Relaxed point defects in KTaO3 (Pm-3m)

Each is one defect in a periodic cell, named by the atoms that it adds and removes. Nearby atoms may have rearranged, and its site needn't be the most stable one. Unless it was free, the lattice is the bulk crystal's, which may come from another functional.

One Ta vacancy (K12O36Ta11, charge -5), loosely relaxed in r2SCAN:
59
Lattice="3.9903 7.9806 3.9903 3.9903 3.9903 -7.9806 -3.9903 7.9806 -3.9903" pbc="T T T"
K 0.101 12.065 -8.092
O 2.017 9.906 -7.965
O 1.976 13.948 -7.82
Ta 2.04 5.994 -5.974
O 3.83 5.999 -5.967
O 1.939 8.002 -5.96
O 0.026 9.996 -6.049
Ta 2 9.974 -5.99
O 3.975 10.042 -6.009
Ta 1.983 13.955 -6.03
O 3.991 13.954 -5.95
O 3.983 17.887 -5.999
Ta -1.982 9.984 -5.944
O 1.969 11.946 -5.931
O -0.023 13.944 -5.926
O 1.985 15.959 -5.942
O -1.974 9.99 -4.154
K 4.101 7.884 -4.093
O 1.935 6.005 -3.968
O 2.058 9.954 -4.016
O 5.998 10.043 -3.984
K 3.994 11.977 -3.986
O 5.949 13.975 -3.992
K 3.985 15.952 -3.995
K -3.876 8.096 -3.879
K -0.109 8.075 -3.891
K -0.1 11.875 -3.882
O 1.977 13.937 -3.938
O 2.023 4.013 -2.054
O 0.018 5.917 -1.975
Ta -2 6.006 -2.003
Ta 1.992 5.985 -1.992
O -1.995 7.8 -1.997
O 2.053 7.956 -2.024
O 4.047 9.948 -2.016
O 0.162 9.959 -2.016
Ta 1.954 9.964 -2.009
Ta 5.982 9.974 -1.992
O 2.041 11.969 -2.008
O 5.941 11.97 -1.986
O 0.009 14.033 -1.985
Ta 2.001 13.965 -2.002
O 3.938 13.991 -1.978
O 2.008 15.961 -2.043
K -0.113 8.089 -0.115
O 6.007 10.002 -0.056
K -0.112 11.853 -0.115
O 1.976 6.053 -0.019
K 3.998 7.987 0
O 2.033 9.963 -0.002
K 3.988 11.962 -0.008
O 1.985 13.896 -0.01
K 0.116 3.879 0.112
O 1.998 4.169 1.993
Ta 2.002 5.961 2
O 2.001 8.037 1.997
Ta 1.996 9.974 1.994
O 3.992 9.985 1.956
O 1.992 11.91 1.989

One interstitial Ta atom (K12O36Ta13, charge +5), loosely relaxed in r2SCAN:
61
Lattice="3.9903 7.9806 3.9903 3.9903 3.9903 -7.9806 -3.9903 7.9806 -3.9903" pbc="T T T"
O 0.023 10.127 -10.018
Ta 2.064 9.856 -9.827
Ta 2.192 14.182 -9.727
K 3.981 7.919 -7.962
K -0.02 7.996 -7.963
O 2.004 10.026 -7.97
K 0.024 12.006 -8.028
K 3.977 11.987 -7.963
O 1.91 14.007 -7.915
K 4.018 16.05 -7.891
O 4.35 5.491 -6.499
Ta -1.971 10.116 -6.154
O 0.003 9.936 -6.06
Ta 5.85 10.002 -6.105
O 5.842 11.978 -6.106
Ta 1.798 5.962 -6.009
O 2.085 7.965 -5.98
O 5.889 7.998 -6.019
O 3.942 9.986 -6.016
O 3.972 14.011 -5.984
Ta 5.93 13.961 -6.015
O -0.058 6.07 -5.89
Ta 1.962 9.965 -5.927
O 1.984 12 -5.933
Ta 1.977 13.949 -5.89
O 0.007 13.993 -5.924
O 2.019 15.975 -5.936
O -2.106 8.059 -5.664
K 7.104 11.833 -4.127
K 0.005 4.004 -3.982
O 2.113 5.986 -4.014
K 0.337 7.954 -3.995
K 3.957 8 -3.963
O -1.579 9.899 -3.96
O 5.844 9.858 -4.003
K 0.01 12 -3.987
K 3.899 11.964 -3.978
O 5.875 13.998 -3.978
O -2.121 6.33 -3.909
O 1.975 10.019 -3.948
O 1.988 14.051 -3.902
Ta -2.515 8.316 -3.711
O -1.623 8.021 -2.08
Ta 5.992 9.916 -2.059
O -1.994 4.005 -2.012
O 2.017 4.001 -1.974
O 0.021 5.925 -2.047
Ta 2.027 6.024 -2.03
O 3.992 9.996 -1.962
O 5.898 11.992 -1.969
Ta 1.862 13.914 -2
O -0.064 13.994 -1.959
O 1.989 8.009 -1.949
Ta 2.083 9.969 -1.949
O 2.002 12.047 -1.88
O 0.035 1.93 -1.798
O 0.064 10.115 -1.837
O 1.962 5.956 -0.024
K 3.973 7.999 0.031
O 2.063 10.023 0.043
O 5.956 9.964 -0.012

One interstitial Ta atom (K12O36Ta13, charge +4, atomic moments summing to 0.9 μB), loosely relaxed in r2SCAN:
61
Lattice="3.9903 7.9806 3.9903 3.9903 3.9903 -7.9806 -3.9903 7.9806 -3.9903" pbc="T T T"
O 0.017 10.11 -10.004
Ta 2.059 9.854 -9.843
Ta 2.174 14.132 -9.787
K 3.986 7.919 -7.97
K -0.015 7.987 -7.968
O 2.008 9.999 -7.966
K 0.024 12 -8.017
K 3.989 11.982 -7.955
O 1.921 14.007 -7.917
K 4.002 16.039 -7.913
O 4.245 5.544 -6.423
O 0.014 9.934 -6.067
Ta 5.859 9.969 -6.099
Ta -1.977 10.098 -6.13
O 5.847 11.975 -6.102
Ta 1.843 5.959 -6.017
O 2.093 7.959 -5.98
O 5.896 8.002 -6.002
O 3.948 9.983 -6.017
O 3.968 14.009 -5.987
Ta 5.934 13.954 -6.025
O -0.031 6.067 -5.901
Ta 1.962 9.973 -5.937
O 1.99 11.99 -5.935
O 0.009 13.991 -5.928
Ta 1.978 13.958 -5.922
O 2.014 15.976 -5.938
O -2.093 8.074 -5.639
K 7.143 11.83 -4.144
K 0.007 4.002 -3.988
O 2.113 5.987 -4.018
K 0.31 7.96 -4.006
K 3.964 7.992 -3.969
O 5.845 9.869 -3.998
O -1.628 9.986 -3.995
O 1.982 10.016 -3.953
K 0.025 12.012 -3.987
K 3.901 11.976 -3.978
O 5.877 13.99 -3.99
O -2.106 6.325 -3.889
O 1.99 14.063 -3.898
Ta -2.543 8.365 -3.617
O 2.029 4.001 -1.989
O 0.034 5.908 -2.045
Ta 2.021 6.019 -2.031
O -1.632 7.973 -1.981
O 1.99 8.009 -1.96
Ta 5.986 9.924 -2.049
Ta 2.067 9.975 -1.962
O 3.99 9.998 -1.96
O 5.899 11.979 -1.972
Ta 1.883 13.944 -1.992
O -0.056 13.998 -1.961
O 0.071 10.111 -1.862
O 2.009 12.06 -1.879
O 0.015 1.956 -1.84
O 1.969 5.958 -0.029
K 3.971 7.993 0.026
O 5.956 9.946 -0.004
O 2.049 10.015 0.03
O 1.993 11.977 1.971

O in place of one K atom (K11O37Ta12, charge +1), loosely relaxed in r2SCAN:
60
Lattice="3.9903 7.9806 3.9903 3.9903 3.9903 -7.9806 -3.9903 7.9806 -3.9903" pbc="T T T"
Ta 1.957 10.027 -10.009
Ta 1.959 13.88 -9.952
O 0.002 9.975 -9.928
O 1.978 15.935 -9.926
O 1.959 6.054 -7.993
K -0.013 7.983 -7.955
K 3.962 7.969 -8.003
O 2.014 9.97 -7.986
K -0.003 11.962 -7.956
O 1.993 13.95 -7.989
O -2.01 9.954 -7.945
Ta 1.998 5.95 -6.055
O 2.021 16.003 -6.078
O 3.991 5.983 -5.983
O 2.019 7.984 -5.982
Ta 1.978 9.948 -6.009
O 0.002 9.965 -5.982
O 4.041 9.986 -5.978
O 2.007 11.975 -5.994
O 4.018 13.929 -6.003
Ta 1.989 13.953 -5.976
O 1.969 3.989 -5.917
Ta -2.035 9.944 -5.879
O 6.15 11.898 -5.697
O 6.765 11.572 -4.381
O 6.146 10.26 -4.055
O 1.999 5.996 -4.015
K -0.003 7.97 -4.01
K 3.977 7.973 -3.99
O -1.971 10.009 -3.96
O 2.005 9.974 -3.988
K 0.045 11.932 -4.03
K 3.959 11.975 -3.98
O 2.011 13.99 -4.008
Ta 1.977 5.973 -2.106
O -0.005 13.863 -2.1
O -0.003 2.031 -1.984
O 2.001 3.989 -1.988
O -0.009 5.978 -2.018
O 3.994 5.996 -2
O -1.967 7.972 -1.975
O 1.994 7.968 -2.007
O -0.001 9.972 -1.984
Ta 1.981 9.965 -2.019
O 4.018 9.956 -2.023
O 2.015 11.951 -1.968
Ta 1.971 13.978 -1.976
O 3.985 13.965 -1.999
O 1.985 15.959 -1.99
Ta 5.989 9.993 -1.837
O 1.975 6.014 -0.029
K -0.007 7.972 -0.011
K 3.992 7.969 0.008
O 2.014 9.877 0.042
K -0.003 11.98 -0.015
K 3.978 11.979 -0.012
O 1.977 13.95 -0.002
Ta 2.005 5.808 1.812
Ta 2 10.107 1.992
O 1.983 11.986 1.974

O in place of one K atom (K11O37Ta12, charge -3), loosely relaxed in r2SCAN:
60
Lattice="3.9903 7.9806 3.9903 3.9903 3.9903 -7.9806 -3.9903 7.9806 -3.9903" pbc="T T T"
O 1.984 8.008 -9.979
Ta 1.952 10.042 -10.012
O 1.996 11.965 -9.963
Ta 1.974 14.069 -9.988
O 2.024 15.947 -9.939
K 0.02 7.995 -7.964
O 1.983 9.979 -7.987
K -0.005 11.966 -7.973
K 3.931 11.973 -8.03
O 1.983 13.969 -7.973
K 3.992 15.982 -7.973
K 4.024 8.024 -7.935
O 5.692 12.101 -6.258
Ta 2.012 5.943 -5.968
O 0.02 5.99 -5.987
O 3.981 6.001 -5.975
O 1.994 7.973 -5.996
Ta -1.989 9.932 -5.959
O -0.032 9.963 -5.978
Ta 2.103 9.967 -5.983
O 1.979 11.974 -5.987
Ta 2.016 13.973 -5.979
Ta 6.01 13.989 -5.951
O 3.96 14.062 -6.008
O 3.958 17.916 -5.966
O 3.978 10.016 -5.944
O 1.951 15.943 -5.881
Ta 6.295 10.305 -5.664
O 7.318 11.325 -4.637
O 1.985 2 -3.964
K 0.006 4.004 -3.962
O 1.992 5.97 -4.013
K 3.925 7.924 -3.981
K -0.002 7.976 -3.988
O -1.996 9.99 -3.991
O 1.988 9.97 -3.987
K -0.001 11.914 -4.043
K 4.004 11.979 -3.982
O 2.084 13.941 -4.005
O 5.941 13.985 -4.003
O 5.702 9.693 -3.869
O 0.111 13.691 -2.268
O 1.972 3.983 -1.984
O -0.017 5.99 -1.997
O 3.983 5.976 -1.992
O 1.984 7.983 -2.005
O -0.004 9.976 -1.999
Ta 1.994 9.98 -1.966
Ta 5.972 9.967 -1.989
O 5.934 11.946 -1.984
O 2.085 11.954 -2.024
Ta 1.993 13.955 -2.002
O 1.999 15.938 -2.037
Ta 1.99 5.974 -1.878
O 3.965 9.954 -1.899
O 2.026 6.03 -0.003
K 3.987 7.988 0.024
O 1.962 10.066 -0.021
O 2.006 13.928 -0.021
O 3.967 9.991 1.958

O in place of one Ta atom (K12O37Ta11, charge -1), loosely relaxed in r2SCAN:
60
Lattice="3.9903 7.9806 3.9903 3.9903 3.9903 -7.9806 -3.9903 7.9806 -3.9903" pbc="T T T"
O 1.555 13.513 -10.113
Ta 1.977 9.799 -9.984
O 0.045 9.993 -9.994
O 1.828 12.224 -9.999
K 3.849 15.817 -8.093
O -1.955 9.998 -8.008
O 2.007 10.047 -8.028
K -0.003 11.972 -7.951
O 2.068 5.995 -7.945
O 1.967 13.901 -7.805
O 2.038 4.034 -5.984
O 4.26 5.809 -6.011
O -0.009 6.018 -5.952
Ta 1.817 5.994 -5.985
O 2.083 7.954 -6.016
O 5.934 8.089 -6
O 0.022 9.943 -6.025
Ta 5.908 9.875 -6.001
Ta -2.016 9.984 -6.005
Ta 1.983 10.006 -5.967
O 3.961 10.043 -6.021
Ta 1.979 13.972 -6.004
O 1.972 11.944 -5.909
O -0.018 13.945 -5.899
O 4.014 13.97 -5.905
O 2.023 15.976 -5.941
O -2.03 9.95 -4.147
O 2.078 6.007 -4.032
O -1.999 6.061 -3.956
K 4.058 7.916 -4.04
O 2.056 9.945 -4.017
O 5.991 10.014 -3.99
K 3.968 11.958 -3.988
K 3.964 15.961 -3.991
K -0.067 8.068 -3.941
K -0.112 11.863 -3.908
O 1.995 13.925 -3.911
O -1.981 3.983 -1.99
O 1.979 4.018 -2.043
Ta 2.003 6.018 -1.979
O -0.022 6.065 -2.037
O 2.08 7.973 -2.02
O 0.146 9.938 -2.024
Ta 1.931 9.982 -2.006
O 4.068 9.996 -1.995
Ta 5.963 9.977 -2.023
O -0.025 13.991 -1.991
Ta 1.869 13.972 -2.012
O 1.99 15.948 -2.048
O 2.044 11.997 -1.946
K -0.075 8.058 -0.075
K 0.067 3.928 0.031
O 1.951 6.035 -0.028
K 3.987 7.99 -0.021
O 2.012 9.972 0.022
K 3.991 11.955 -0.007
O 3.977 9.988 1.941
O 2.003 8.01 2.003
Ta 1.983 9.867 1.969
K 3.968 7.97 3.945

O in place of one Ta atom (K12O37Ta11, charge -3), loosely relaxed in r2SCAN:
60
Lattice="3.9903 7.9806 3.9903 3.9903 3.9903 -7.9806 -3.9903 7.9806 -3.9903" pbc="T T T"
O 1.151 13.431 -10.367
Ta 1.968 9.939 -9.985
O 1.885 11.848 -9.857
K 3.895 12.064 -8.072
K 3.867 15.844 -8.091
O 2.02 9.909 -7.974
O -1.94 10.016 -8.046
K 0.033 11.987 -7.972
O 2.072 6.005 -7.943
O 1.996 13.945 -7.797
O 2.059 4.026 -5.991
O 0.01 6.002 -5.97
Ta 1.88 5.982 -5.985
O 2.081 7.95 -5.974
O 5.957 8.144 -5.994
O 0.04 9.938 -6.039
Ta 5.929 9.927 -6
Ta -2.008 9.979 -5.993
Ta 1.989 9.981 -5.99
O 3.972 10.058 -6.015
Ta 1.975 13.956 -6.019
O 3.999 17.872 -6.033
O 1.972 11.936 -5.923
O -0.017 13.946 -5.907
O 4.015 13.972 -5.911
O 1.988 15.966 -5.938
O 4.052 5.983 -5.774
O -1.943 10.079 -4.194
O -1.979 5.974 -3.988
O 2.015 6.016 -4.008
K 4.075 7.949 -4.014
O 2.059 9.944 -4.017
O 5.99 10.03 -3.995
K 3.988 11.967 -3.995
K 3.981 15.955 -4
K -0.128 8.085 -3.892
K -0.087 11.893 -3.907
O 2.018 13.944 -3.907
O 2.004 4.03 -2.084
O -1.974 3.977 -1.988
O 0.004 6.007 -2.014
Ta 1.995 5.997 -1.992
O 2.072 7.971 -2.02
O 0.163 9.966 -2.015
Ta 1.948 9.969 -2.02
O 4.069 10.005 -1.999
Ta 5.977 9.96 -2.004
O 2.05 11.99 -1.986
O 0.002 14.003 -1.999
Ta 1.916 13.958 -2.012
O 2.012 15.953 -2.027
K 0.083 3.924 0.047
O 1.963 6.046 -0.029
K 3.991 7.994 -0.012
O 2.02 9.986 0.011
K 3.986 11.963 -0.006
O 3.998 9.989 1.94
O 2.015 8.056 2
Ta 1.986 9.953 1.965
K 3.974 7.945 3.927

O in place of one Ta atom (K12O37Ta11, charge -5), loosely relaxed in r2SCAN:
60
Lattice="3.9903 7.9806 3.9903 3.9903 3.9903 -7.9806 -3.9903 7.9806 -3.9903" pbc="T T T"
O 0.962 13.583 -10.216
K 0.141 12.095 -8.146
K 3.909 12.072 -8.059
K 3.881 15.843 -8.086
O 1.96 6.004 -7.963
O 2.047 9.872 -7.966
O 2.008 13.98 -7.801
O 0.049 10.013 -6.146
O 1.967 4.02 -5.972
O 6.006 8.159 -5.957
Ta 5.95 9.944 -5.992
Ta -1.981 9.98 -5.986
Ta 1.967 10 -6.009
O 3.973 10.033 -5.999
Ta 1.976 13.981 -6.023
Ta 5.979 13.953 -5.972
O 4.012 17.939 -6.005
Ta 1.874 6.047 -5.947
O 3.711 6.118 -5.881
O 1.875 8.019 -5.935
O 1.979 11.96 -5.942
O 4.004 13.95 -5.929
O 2.011 15.981 -5.935
O -1.77 10.017 -4.228
O 2.039 17.988 -4.068
O 1.869 6.031 -3.958
K 4.081 7.939 -4.035
K -3.917 8.015 -3.962
O 2.04 9.96 -4.016
O 6.007 10.054 -3.986
K 3.976 11.971 -3.991
K 3.971 15.963 -4.016
K -0.091 8.079 -3.907
K -0.078 11.897 -3.892
O 1.967 13.93 -3.934
O 2.078 4.007 -2.097
O 2.019 15.944 -2.054
O 0.025 2 -1.998
Ta -1.982 5.965 -2
Ta 1.974 5.96 -1.991
O -1.728 7.716 -1.992
O 2.041 7.952 -2.018
O 0.164 9.981 -1.985
Ta 1.944 9.953 -2.008
O 4.056 9.962 -2.021
Ta 5.988 10.012 -2.003
O 2.042 11.966 -2.008
Ta 1.941 13.949 -2.004
O 0.002 14.029 -1.985
O 3.916 13.956 -2.007
O 0.054 5.791 -1.948
O 3.977 5.984 -1.947
O 1.984 6.04 -0.011
K 3.992 7.991 -0.011
O 2.052 9.952 0.012
K 3.979 11.936 -0.008
O 1.993 13.874 -0.019
K 0.149 3.823 0.121
O 2.033 8.032 2.016
O 2.025 11.888 1.991

O in place of one Ta atom (K12O37Ta11, charge -2, atomic moments summing to 0.9 μB), loosely relaxed in r2SCAN:
60
Lattice="3.9903 7.9806 3.9903 3.9903 3.9903 -7.9806 -3.9903 7.9806 -3.9903" pbc="T T T"
Ta 1.966 9.83 -9.983
O 1.806 12.123 -9.987
O 1.504 13.471 -9.999
O -1.948 10.017 -8.066
K 3.903 12.056 -8.056
K 3.85 15.828 -8.086
O 2.059 6.007 -7.953
O 2.01 10.019 -8.025
K 0.007 11.973 -7.947
O 1.987 13.926 -7.771
O 0.036 9.942 -6.052
O 2.012 4.031 -6.004
O 4.157 5.776 -5.968
O 0.012 6.023 -5.955
Ta 1.85 5.981 -5.982
O 2.093 7.953 -6.015
O 5.938 8.11 -6
Ta 5.917 9.896 -5.991
Ta -2.016 9.986 -5.994
Ta 1.983 9.993 -5.975
O 3.964 10.049 -6.024
Ta 1.971 13.964 -5.986
O 4.027 17.943 -6.028
O 1.974 11.938 -5.905
O -0.023 13.946 -5.895
O 4.019 13.975 -5.905
O 2.013 15.97 -5.943
O -1.985 9.99 -4.205
O -1.986 6.038 -3.967
O 2.051 6.015 -4.028
K 4.065 7.905 -4.041
O 2.045 9.939 -4.022
O 5.997 10.02 -4.006
K 3.977 11.955 -3.989
K 3.966 15.961 -3.994
K -0.091 8.079 -3.927
K -0.106 11.872 -3.907
O 2.015 13.925 -3.899
O 1.978 4.035 -2.068
O 1.995 15.946 -2.06
O -1.978 4.001 -1.993
Ta 1.994 6.013 -1.98
O -0.026 6.067 -2.031
O 2.072 7.973 -2.02
O 0.158 9.948 -2.017
Ta 1.946 9.978 -2.01
O 4.064 9.981 -2.017
Ta 5.963 9.97 -2.007
O 2.047 11.995 -1.958
O -0.012 13.991 -1.994
Ta 1.886 13.974 -2.005
K 0.086 3.904 0.048
O 1.951 6.038 -0.03
K 3.988 7.995 -0.02
O 2.006 9.986 0.019
K 3.991 11.956 -0.014
O 3.975 9.997 1.928
O 2.008 8.031 1.995
Ta 1.983 9.886 1.972
K 3.99 7.995 3.95

O in place of one Ta atom (K12O37Ta11, charge -4, atomic moments summing to 0.9 μB), loosely relaxed in r2SCAN:
60
Lattice="3.9903 7.9806 3.9903 3.9903 3.9903 -7.9806 -3.9903 7.9806 -3.9903" pbc="T T T"
O 0.878 13.647 -10.303
O -1.929 10.022 -8.06
K 0.104 12.037 -8.075
K 3.884 15.845 -8.083
O 2.035 9.879 -7.967
O 2.062 5.99 -7.925
O 2.01 13.96 -7.808
O 0.04 9.983 -6.084
O 2.086 4.046 -5.98
Ta 1.845 5.985 -5.989
O 1.928 7.978 -5.952
Ta 5.93 9.937 -6.001
Ta -1.995 9.973 -5.985
Ta 1.972 9.964 -6.011
O 3.966 10.026 -6.006
Ta 1.98 13.941 -6.025
O 4.013 17.881 -6.027
O 1.979 11.941 -5.941
O -0.007 13.948 -5.932
O 4.017 13.95 -5.912
O 2 15.97 -5.937
O 3.852 6.295 -5.673
O -1.885 10.015 -4.204
O 1.931 6.012 -3.989
O 2.047 9.954 -4.016
O 6.003 10.044 -3.989
K 3.984 11.956 -4.003
K 3.98 15.951 -4.016
K 4.078 8.033 -3.935
K -0.112 8.071 -3.893
K -0.091 11.884 -3.905
O 2.001 13.93 -3.926
O 2.05 4.01 -2.079
O 2.028 15.938 -2.05
O 0.045 5.888 -1.99
Ta -1.988 5.969 -2.014
Ta 1.992 5.971 -2.005
O -1.907 7.754 -1.967
O 2.069 7.963 -2.019
O 0.167 9.969 -2
Ta 1.951 9.961 -2.027
O 4.081 10.022 -1.999
Ta 6.003 9.96 -1.999
O 2.041 11.972 -2.007
Ta 1.912 13.948 -2.016
O -0.001 14.012 -1.999
O 3.951 13.956 -1.994
K -0.085 8.061 -0.095
O 1.976 6.042 -0.024
K 3.994 7.986 -0.017
O 2.032 9.959 0.009
K 3.987 11.937 -0.007
O 2.013 13.883 -0.025
K 0.044 15.932 -0.034
K 0.092 3.9 0.063
O 4.012 9.963 1.949
O 2.003 4.162 2.003
O 2.024 8.034 2.017
Ta 1.995 9.958 1.963
O 2.035 11.882 2.02

K in place of one O atom (K13O35Ta12, charge +3), loosely relaxed in r2SCAN:
60
Lattice="3.9903 7.9806 3.9903 3.9903 3.9903 -7.9806 -3.9903 7.9806 -3.9903" pbc="T T T"
O 1.954 8.002 -9.953
O 0.023 10.204 -9.964
O 1.95 13.945 -8.063
O -1.974 9.983 -7.952
O 1.987 9.972 -7.973
O 2.047 5.959 -7.901
K 4.025 15.998 -7.91
K -0.009 11.794 -7.642
Ta 1.562 6.057 -6.001
O 2.063 7.922 -5.986
O 5.897 7.924 -5.992
Ta -2.046 9.91 -5.976
O 3.963 9.943 -5.999
Ta 1.972 9.976 -5.967
Ta 5.878 9.991 -6.003
O 2.002 11.952 -5.98
O 5.954 11.952 -6.003
Ta 2.001 13.988 -5.966
O 3.989 13.96 -5.988
O 2.058 15.983 -6.006
K 4.005 5.103 -5.95
O -0.005 9.892 -5.896
O 2.049 5.951 -4.087
K 0.015 11.988 -4.056
K 0.005 7.989 -3.971
K 4.017 7.979 -3.979
O 2.067 9.958 -3.977
O 5.99 9.972 -4.001
K 3.965 11.965 -4.043
O 1.947 13.965 -4.019
K 3.947 16.019 -4.035
K -0.011 3.973 -3.938
O -2.062 9.938 -3.885
O 0.019 5.966 -2.05
O -0.021 2.011 -1.956
O 1.999 3.976 -1.964
Ta -1.934 6.028 -1.988
Ta 2.015 5.951 -1.991
O 3.998 5.992 -2.036
O -1.794 8.028 -1.98
O 2.009 7.985 -2.006
Ta 2.209 9.934 -2.005
O 4.078 9.944 -1.973
Ta 6.06 10.009 -2.001
Ta -1.553 10.066 -1.985
O 0.217 10.144 -1.995
O 2.095 11.983 -2.004
O 5.819 12.01 -2.007
O -0.091 13.861 -2.042
Ta 1.804 13.891 -1.996
O 3.786 14.147 -2.014
O 1.887 15.95 -2.006
K -0.015 4.008 -0.035
O 1.973 5.975 -0.028
K 0.038 7.965 0.029
K 3.987 7.965 -0.012
O 2.044 9.984 0.018
O 1.928 13.969 -0.011
Ta 1.98 10.009 1.969
K 3.922 7.836 3.693

Ta in place of one O atom (K12O35Ta13, charge +3), loosely relaxed in r2SCAN:
60
Lattice="3.9903 7.9806 3.9903 3.9903 3.9903 -7.9806 -3.9903 7.9806 -3.9903" pbc="T T T"
O 0.003 10.339 -9.872
Ta -0.064 12.611 -9.398
O 1.492 13.733 -8.205
K -0.022 8.052 -8.001
O 2.015 10.012 -7.969
K 3.957 11.989 -8.004
K 0.03 11.733 -7.161
Ta 1.856 6.126 -6.175
O 3.958 13.998 -6.143
O 2.059 15.986 -6.065
O 2.079 8.004 -5.983
O 5.938 8.022 -6.01
Ta -2.041 9.913 -5.978
O 4.004 9.989 -5.974
O 5.907 16.024 -6.031
Ta 2.063 9.972 -5.93
Ta 5.98 10.05 -5.944
O 2.088 11.991 -5.904
O 0.018 13.971 -5.872
Ta 2.006 13.973 -5.891
O -0.001 9.824 -5.835
O 2.562 5.715 -4.257
O 5.952 14.054 -4.079
O 2.013 2.024 -3.994
K 0.049 4.009 -3.995
K -0.009 7.972 -3.975
K 4.019 7.999 -3.97
O -2.094 10.001 -4.015
O 2.035 9.975 -3.985
O 6.035 9.989 -4.012
K 0.02 11.978 -3.95
K 4.005 11.986 -3.987
O 2.067 14.011 -4.013
O 6.022 11.984 -2.154
O 0.01 6.03 -2.096
O 2.034 7.947 -2.097
O -2.076 8.013 -2.097
Ta -1.878 10.124 -2.101
O -0.023 13.961 -2.059
O 1.923 4.001 -1.958
Ta -1.953 6.016 -1.97
O 0.039 9.892 -1.953
Ta 2.035 9.964 -2.02
O 4.024 9.993 -1.998
Ta 5.972 9.978 -1.981
O 1.962 11.955 -2.039
O 1.951 15.946 -2.026
Ta 2.031 5.983 -1.902
Ta 1.965 13.928 -1.935
O 3.941 13.89 -1.874
K -0.009 4.024 -0.053
O 1.951 6.016 -0.028
K 3.995 7.992 -0.01
O 2.032 9.988 -0.049
K -0.002 12.003 -0.027
O 1.908 13.972 -0.011
Ta 1.97 10.024 1.888
O 3.954 9.992 1.949
O 1.961 8.019 1.96
K 3.965 7.982 3.749

Ta in place of one O atom (K12O35Ta13, charge +5), loosely relaxed in r2SCAN:
60
Lattice="3.9903 7.9806 3.9903 3.9903 3.9903 -7.9806 -3.9903 7.9806 -3.9903" pbc="T T T"
O 0.01 10.294 -9.886
Ta -0.001 12.401 -9.422
O 1.375 13.636 -8.391
K -0.018 8.071 -7.994
O 1.994 10.056 -7.976
K 3.934 12.006 -7.993
K -0.007 11.839 -7.031
O 2.212 4.036 -6.222
Ta 1.805 6.126 -6.166
O 3.951 14.015 -6.139
O 2.099 7.976 -5.986
O 5.942 8.003 -5.993
Ta -2.07 9.912 -6.009
O 3.999 9.974 -5.97
O 5.931 12.006 -6.011
O 2.064 15.983 -6.049
O 5.925 16.016 -6.011
O -0.024 5.971 -5.894
Ta 2.024 9.968 -5.919
Ta 5.928 10.05 -5.909
O 2.1 12.004 -5.889
O 0.024 14.026 -5.869
O 0.03 9.822 -5.848
Ta 2.018 13.96 -5.793
O 2.627 5.649 -4.422
O 5.947 14.035 -4.077
O 2.046 2.08 -4.008
K 0.054 4.022 -3.991
K -0.015 7.981 -3.974
K 4.002 7.951 -3.972
O -2.06 10.016 -4.037
O 2.042 9.977 -3.977
O 6.024 9.973 -3.998
K 4.007 11.978 -3.969
O 2.085 14.018 -3.972
K 0.031 11.99 -3.933
O -2.199 8.019 -2.199
Ta -1.827 10.138 -2.15
O 0.005 6.073 -2.067
O 2.026 7.975 -2.079
O -0.026 13.957 -2.051
Ta -1.923 5.938 -1.961
O 0.024 9.934 -1.968
Ta 5.966 9.906 -1.995
Ta 2.066 9.973 -2.011
O 4.047 10.034 -1.99
O 1.985 11.971 -2.03
O 1.964 15.961 -2.035
O 1.888 4.053 -1.937
Ta 1.902 13.931 -1.898
Ta 2.016 6.008 -1.811
K -0.019 4.01 -0.033
O 1.949 6.035 0.018
K 3.982 8.003 0.012
O 2.02 9.994 -0.045
K 0.005 12.001 -0.011
O 1.935 13.955 -0.001
Ta 1.952 9.991 1.896
O 3.961 9.996 1.933
K 3.958 7.99 3.687

Ta in place of one O atom (K12O35Ta13, charge +7), loosely relaxed in r2SCAN:
60
Lattice="3.9903 7.9806 3.9903 3.9903 3.9903 -7.9806 -3.9903 7.9806 -3.9903" pbc="T T T"
O -0.029 10.266 -9.974
O 1.744 12.053 -9.889
Ta 2.131 14.098 -9.735
Ta -0.277 12.19 -9.579
K 0.029 8.1 -8.06
O 2.006 10.017 -7.972
O 1.945 14.018 -7.929
K 0.256 11.936 -7.182
O 4.149 5.865 -6.455
Ta -1.96 9.995 -6.322
Ta 1.8 6.187 -6.229
O -1.976 8.075 -6.067
O 4.017 9.941 -6.003
Ta 2.08 9.993 -5.952
O 4.035 14.026 -6.049
O 2.061 15.973 -5.966
O -0.003 6.019 -5.938
O 2.043 7.998 -5.932
O -0.018 9.942 -5.865
O 0.053 14.014 -5.908
O 2.173 11.995 -5.846
Ta 2.133 13.953 -5.805
O 2.572 5.422 -4.465
O 2.153 2.285 -4.17
K 0.038 4.041 -4.063
O 6.018 9.833 -4.08
O 5.943 14.107 -4.106
O -2.02 6.087 -3.983
K 3.947 7.901 -4.027
K -0.034 8.012 -4.011
O 2.044 9.974 -3.992
K 4.003 11.974 -4.008
K 0.051 11.966 -3.945
O 2.091 14.037 -3.94
O 6.123 11.988 -2.542
Ta 5.884 9.81 -2.19
O 0.059 2.055 -2.068
O 0.054 6.031 -2.102
O 2.022 7.951 -2.105
O -0.022 9.924 -2.079
Ta 2.02 9.952 -2.053
O -0.007 13.954 -2.063
Ta -1.836 5.931 -2
O 4.018 9.992 -2.026
O 2 11.985 -1.997
O 2.029 3.979 -1.91
Ta 2.103 5.987 -1.865
Ta 1.924 13.932 -1.945
K 0.025 4.009 -0.069
O 2.011 9.969 -0.064
O 1.986 6.018 -0.032
K 0.025 7.985 -0.007
K 3.992 7.983 -0.029
K 0.081 12.013 0.006
O 1.98 3.956 1.857
Ta 2.039 9.99 1.869
O 1.994 12.038 1.924
Ta 1.98 6.037 1.964
O 1.988 7.989 1.962
K 4.055 7.998 3.554
